Relaxed structures from a DFT study of a free-standing (111) film of 2 cation layers cut from non-polar orthorhombic (Pbcn) Hf0.5Zr0.5O2; indexed on a 4.9 × 5.7 × 5.2 Å cell, Hf and Zr in alternate planes, bare

They can include metastable forms, forms that only their symmetry keeps from distorting, and reference structures, such as a clean host or a free molecule. Many lattices were held, and may come from another functional. Learned potentials proposed many of the starting structures, and made any amorphous part.

A film (4 Hf, 16 O and 4 Zr atoms), relaxed in r2SCAN+rVV10:
24
Lattice="7.185 0 0 -3.4089 6.7305 0 0 0 18.9" pbc="T T F"
O 1.398 1.736 7.003
O 5.604 2.273 7.177
O 0.219 6.419 7.169
O 3.735 5.672 7.405
Hf -1.694 6.699 7.82
Zr 5.359 0.258 7.893
Hf 0.173 2.861 8.15
Zr 4.08 3.558 8.214
O -1.29 4.503 8.518
O 1.994 3.788 8.603
O 0.034 1.065 9.046
O 4.179 1.694 9.107
O 1.816 6.178 9.75
O 2.219 0.027 9.818
O 3.958 4.121 10.213
O 0.105 3.328 10.308
Hf 1.904 4.282 10.589
Zr -1.365 4.953 10.728
Hf 4.039 0.828 10.919
Zr 0.49 1.144 11.074
O 2.29 2.195 11.404
O 5.744 1.451 11.681
O 0.432 5.551 11.662
O -2.55 6.115 11.897
